Relaxed structures: YFeB

Hydrostatic pressure was applied to YFeB. The atoms and the lattice relaxed at each pressure.

YFeB (P4/nmm), spin-polarized, relaxed in LDA (GPAW) (doubtful):
{"group": "P4/nmm", "origin": 2, "cell": {"a": 3.513, "c": 7.342}, "sites": [["B", "2c", 0.25, 0.25, 0.1283], ["Fe", "2a", 0.25, 0.75, 0], ["Y", "2c", 0.25, 0.25, 0.6999]]}

YFeB (P4/nmm), spin-polarized, relaxed in rMS-RPBEl (VASP) (doubtful):
{"group": "P4/nmm", "origin": 2, "cell": {"a": 3.467, "c": 7.968}, "sites": [["B", "2c", 0.25, 0.25, 0.146], ["Fe", "2a", 0.25, 0.75, 0], ["Y", "2c", 0.25, 0.25, 0.6945]]}

YFeB (P4/nmm), at 4 GPa, spin-polarized, relaxed in PBEsol (VASP):
{"group": "P4/nmm", "origin": 2, "cell": {"a": 3.47, "c": 7.346}, "sites": [["B", "2c", 0.25, 0.25, 0.1408], ["Fe", "2a", 0.25, 0.75, 0], ["Y", "2c", 0.25, 0.25, 0.6899]]}

YFeB (P4/nmm), at 4 GPa, spin-polarized, relaxed in LDA (Quantum ESPRESSO) (doubtful):
{"group": "P4/nmm", "origin": 2, "cell": {"a": 3.487, "c": 6.972}, "sites": [["B", "2c", 0.25, 0.25, 0.1398], ["Fe", "2a", 0.25, 0.75, 0], ["Y", "2c", 0.25, 0.25, 0.6888]]}

YFeB (P4/nmm), at 4 GPa, spin-polarized, relaxed in rMS-RPBEl (VASP) (doubtful):
{"group": "P4/nmm", "origin": 2, "cell": {"a": 3.435, "c": 7.764}, "sites": [["B", "2c", 0.25, 0.25, 0.1512], ["Fe", "2a", 0.25, 0.75, 0], ["Y", "2c", 0.25, 0.25, 0.6887]]}

YFeB (P4/nmm), at 4 GPa, spin-polarized, relaxed in r2SCAN (GPAW) (doubtful):
{"group": "P4/nmm", "origin": 2, "cell": {"a": 3.418, "c": 7.824}, "sites": [["B", "2c", 0.25, 0.25, 0.1526], ["Fe", "2a", 0.25, 0.75, 0], ["Y", "2c", 0.25, 0.25, 0.6872]]}

YFeB (P4/nmm), at 8 GPa, spin-polarized, relaxed in PBEsol (VASP) (doubtful):
{"group": "P4/nmm", "origin": 2, "cell": {"a": 3.491, "c": 6.775}, "sites": [["B", "2c", 0.25, 0.25, 0.1515], ["Fe", "2a", 0.25, 0.75, 0], ["Y", "2c", 0.25, 0.25, 0.6807]]}

YFeB (P4/nmm), at 8 GPa, spin-polarized, relaxed in LDA (Quantum ESPRESSO):
{"group": "P4/nmm", "origin": 2, "cell": {"a": 3.474, "c": 6.635}, "sites": [["B", "2c", 0.25, 0.25, 0.1519], ["Fe", "2a", 0.25, 0.75, 0], ["Y", "2c", 0.25, 0.25, 0.6793]]}

YFeB (P4/nmm), at 8 GPa, spin-polarized, relaxed in rMS-RPBEl (VASP) (doubtful):
{"group": "P4/nmm", "origin": 2, "cell": {"a": 3.407, "c": 7.585}, "sites": [["B", "2c", 0.25, 0.25, 0.1565], ["Fe", "2a", 0.25, 0.75, 0], ["Y", "2c", 0.25, 0.25, 0.6838]]}

YFeB (P4/nmm), at 16 GPa, spin-polarized, relaxed in PBEsol (VASP):
{"group": "P4/nmm", "origin": 2, "cell": {"a": 3.469, "c": 6.328}, "sites": [["B", "2c", 0.25, 0.25, 0.1676], ["Fe", "2a", 0.25, 0.75, 0], ["Y", "2c", 0.25, 0.25, 0.6685]]}
